Relaxed point defects in Ba9Te6Bi2 (Cmcm)

Each is one defect in a periodic cell, named by the atoms that it adds and removes. Nearby atoms may have rearranged, and its site needn't be the most stable one. Unless it was free, the lattice is the bulk crystal's, which may come from another functional.

One Te vacancy (Ba54Bi12Te35, net moment 0.1 μB), relaxed in r2SCAN+rVV10:
101
Lattice="-7.431 -8.2799 0 7.431 -8.2799 0 0 0 37.4739" pbc="T T T"
Te -4.957 -8.285 0.022
Te 0 -8.291 0.006
Te 4.957 -8.285 0.022
Ba -2.477 -10.537 1.049
Ba 2.477 -10.537 1.049
Ba 0 -2.253 1.044
Te 0 -12.804 2.101
Te -2.463 -4.506 2.106
Te 2.463 -4.506 2.106
Ba 0 -6.774 3.203
Ba -4.938 -6.731 3.2
Ba 4.938 -6.731 3.2
Te -2.504 -9.073 4.24
Te 2.504 -9.073 4.24
Ba 0 -11.367 5.236
Ba -2.465 -3.1 5.262
Ba 2.465 -3.1 5.262
Bi -2.473 -13.54 6.455
Bi 2.473 -13.54 6.455
Bi 0 -5.281 6.45
Ba 0 -15.859 7.191
Ba -2.484 -7.529 7.252
Ba 2.484 -7.529 7.252
Te 0 -9.321 9.349
Ba 0 -3.45 9.323
Ba -2.465 -11.77 9.368
Ba 2.465 -11.77 9.368
Te -4.931 -9.317 9.383
Te 4.931 -9.317 9.383
Ba 0 -15.776 11.472
Ba -2.474 -7.503 11.495
Ba 2.474 -7.503 11.495
Bi 0 -5.222 12.225
Bi -2.478 -13.519 12.265
Bi 2.478 -13.519 12.265
Ba 0 -11.373 13.517
Ba -2.475 -3.08 13.494
Ba 2.475 -3.08 13.494
Te -2.473 -9.05 14.495
Te 2.473 -9.05 14.495
Te 0 -0.767 14.486
Ba -4.954 -6.745 15.536
Ba 0 -6.734 15.524
Ba 4.954 -6.745 15.536
Te -2.477 -4.5 16.64
Te 2.477 -4.5 16.64
Te 0 -12.786 16.654
Ba -2.477 -10.521 17.685
Ba 2.477 -10.521 17.685
Ba 0 -2.239 17.68
Te -4.954 -8.271 18.739
Te 0 -8.268 18.73
Te 4.954 -8.271 18.739
Ba 0 -14.302 19.786
Ba -2.476 -6.019 19.778
Ba 2.476 -6.019 19.778
Te -2.477 -12.037 20.823
Te 2.477 -12.037 20.823
Te 0 -3.756 20.821
Ba -4.954 -9.799 21.937
Ba 0 -9.797 21.933
Ba 4.954 -9.799 21.937
Te 0 -15.773 22.983
Te -2.477 -7.491 22.978
Te 2.477 -7.491 22.978
Ba -2.477 -13.454 23.959
Ba 2.477 -13.454 23.959
Ba 0 -5.174 23.957
Bi 0 -11.31 25.217
Bi -2.477 -3.033 25.221
Bi 2.477 -3.033 25.221
Ba -2.477 -9.043 25.982
Ba 2.477 -9.043 25.982
Ba 0 -0.766 25.986
Ba 0 -13.093 28.107
Te -4.953 -7.251 28.125
Te 0 -7.252 28.123
Te 4.953 -7.251 28.125
Ba -2.476 -4.812 28.112
Ba 2.476 -4.812 28.112
Ba -2.476 -9.057 30.239
Ba 2.476 -9.057 30.239
Ba 0 -0.777 30.239
Bi 0 -11.327 31.004
Bi -2.477 -3.044 31.01
Bi 2.477 -3.044 31.01
Ba -2.477 -13.476 32.25
Ba 2.477 -13.476 32.25
Ba 0 -5.188 32.262
Te 0 -15.79 33.246
Te -2.474 -7.507 33.247
Te 2.474 -7.507 33.247
Ba -4.951 -9.813 34.279
Ba 0 -9.82 34.276
Ba 4.951 -9.813 34.279
Te -2.479 -12.058 35.396
Te 2.479 -12.058 35.396
Te 0 -3.762 35.415
Ba 0 -14.314 36.428
Ba -2.475 -6.036 36.432
Ba 2.475 -6.036 36.432
